Relaxed structures: ZnO/Mg0.375Zn0.625O on Al0.5Ga0.5N(10−10)

Each layer is strained to the substrate's lattice, and an alloy is one quasirandom cell.

Bulk ZnO, strained in its (10-10) plane (ZnO), relaxed in r2SCAN+rVV10:
{"group": "P2_1", "cell": {"a": 3.142, "b": 5.076, "c": 3.287, "beta": 118.55}, "sites": [["O", "2a", 0.3395, 0.3687, 0.6793], ["Zn", "2a", 0.3372, 0.7563, 0.6739]]}

Bulk Mg0.375Zn0.625O, strained in its (10-10) plane (6 Mg, 16 O and 10 Zn atoms), relaxed in r2SCAN+rVV10:
32
Lattice="10.152 0 0 0 6.284 0 0 -3.142 5.7706" pbc="T T T"
Zn 3.79 1.549 0.945
O 0.631 1.567 0.936
O 5.769 1.561 0.932
Mg 8.824 1.586 0.939
O 0.64 4.717 0.93
Zn 3.786 4.724 0.949
O 5.764 4.722 0.919
Mg 8.833 4.696 0.93
Mg 1.22 0.001 1.925
O 8.324 -0.003 1.947
Zn 1.238 3.142 1.936
Zn 6.315 3.153 1.949
O 3.174 -0.005 1.962
Zn 6.348 -0.012 1.972
O 3.212 3.136 1.958
O 8.287 3.145 1.952
O 0.696 0.001 3.808
Mg 3.757 -0.019 3.818
O 5.711 0.01 3.815
Zn 8.863 0.017 3.837
O 0.648 3.139 3.813
Zn 3.774 3.143 3.834
O 5.752 3.142 3.817
Mg 8.837 3.146 3.817
Zn 1.233 -1.578 4.849
O 3.208 -1.572 4.85
Zn 6.319 -1.555 4.816
O 8.291 -1.57 4.838
Zn 1.25 1.576 4.844
O 3.231 1.554 4.842
Mg 6.3 1.568 4.814
O 8.255 1.589 4.837

A superlattice of the two layers (12 Mg, 64 O and 52 Zn atoms), relaxed in r2SCAN:
128
Lattice="10.152 0 0 0 6.284 0 0 0 23.0919" pbc="T T T"
O 0.664 1.571 0.925
Zn 3.775 1.568 0.93
O 5.745 1.572 0.926
Zn 8.845 1.575 0.93
O 0.667 4.715 0.918
Zn 3.779 4.715 0.939
O 5.747 4.712 0.92
Zn 8.849 4.712 0.918
Zn 1.236 0 1.948
Zn 1.237 3.144 1.946
Zn 6.312 6.279 1.947
O 8.283 6.283 1.949
O 3.203 0.001 1.957
O 3.204 3.14 1.955
Zn 6.311 3.147 1.951
O 8.282 3.147 1.952
O 0.668 0 3.816
Zn 3.777 0.001 3.826
O 5.744 0.001 3.816
Zn 8.853 0 3.819
O 0.669 3.143 3.814
Zn 3.776 3.142 3.824
O 5.743 3.142 3.818
Zn 8.854 3.144 3.821
Zn 1.239 1.572 4.838
O 3.205 1.571 4.847
Zn 6.316 1.571 4.837
O 8.284 1.572 4.842
Zn 1.239 4.714 4.839
O 3.206 4.713 4.847
Zn 6.315 4.714 4.837
O 8.283 4.714 4.843
O 0.669 1.571 6.707
Zn 3.775 1.572 6.716
O 5.743 1.572 6.704
Zn 8.853 1.571 6.711
O 0.669 4.714 6.707
Zn 3.775 4.713 6.716
O 5.742 4.713 6.704
Zn 8.853 4.714 6.712
Zn 1.237 0 7.732
O 3.204 0.001 7.738
Zn 6.314 0.001 7.723
O 8.281 0.001 7.732
Zn 1.238 3.142 7.73
O 3.205 3.142 7.739
Zn 6.314 3.142 7.724
O 8.28 3.143 7.73
O 0.666 0 9.602
Zn 3.769 0 9.607
O 5.737 0.001 9.589
Zn 8.846 0.001 9.602
O 0.664 3.142 9.598
Zn 3.77 3.142 9.61
O 5.738 3.142 9.592
Zn 8.845 3.142 9.6
Zn 1.231 1.575 10.629
O 3.2 1.571 10.635
Zn 6.314 1.57 10.606
O 8.282 1.572 10.632
Zn 1.231 4.71 10.629
O 3.2 4.713 10.632
Zn 6.314 4.715 10.605
O 8.283 4.714 10.633
O 0.632 1.563 12.49
Zn 3.782 1.556 12.5
O 5.757 1.562 12.486
Mg 8.832 1.582 12.497
O 0.633 4.721 12.491
Zn 3.777 4.724 12.499
O 5.754 4.721 12.484
Mg 8.834 4.703 12.499
Mg 1.228 0.001 13.474
O 8.315 0.001 13.501
Zn 1.229 3.141 13.488
O 3.204 3.141 13.51
Zn 6.317 3.144 13.504
O 8.289 3.142 13.506
O 3.177 6.282 13.52
Zn 6.342 6.281 13.527
O 0.692 0.003 15.35
O 5.711 0.011 15.373
Zn 8.86 0.014 15.391
O 0.642 3.14 15.366
Zn 3.771 3.144 15.383
O 5.751 3.132 15.373
Mg 8.838 3.141 15.372
Mg 3.761 6.272 15.373
Zn 1.245 1.575 16.39
O 3.227 1.555 16.391
Mg 6.308 1.563 16.373
O 8.258 1.588 16.395
Zn 1.228 4.71 16.394
O 3.205 4.718 16.393
Zn 6.32 4.723 16.367
O 8.293 4.707 16.393
O 0.637 1.579 18.248
O 5.769 1.576 18.244
Zn 3.79 1.582 18.267
Mg 8.835 1.557 18.257
O 0.63 4.703 18.254
Zn 3.79 4.694 18.259
O 5.769 4.704 18.253
Mg 8.827 4.728 18.266
Mg 1.231 3.141 19.237
Zn 1.233 6.283 19.247
Zn 6.319 0.005 19.279
O 8.294 0.003 19.28
O 3.179 3.139 19.281
Zn 6.347 3.132 19.296
O 8.323 3.14 19.267
O 3.209 6.278 19.272
Mg 8.847 0.002 21.146
O 0.7 3.144 21.114
Mg 3.766 3.13 21.134
O 5.716 3.156 21.142
O 0.647 6.282 21.124
Zn 3.779 6.283 21.147
O 5.759 6.271 21.15
Zn 8.872 3.154 21.156
Zn 1.237 1.564 22.15
Zn 6.314 1.584 22.144
O 8.285 1.569 22.149
Zn 1.251 4.721 22.146
O 8.258 4.726 22.145
O 3.209 1.575 22.15
O 3.228 4.696 22.152
Mg 6.31 4.701 22.154
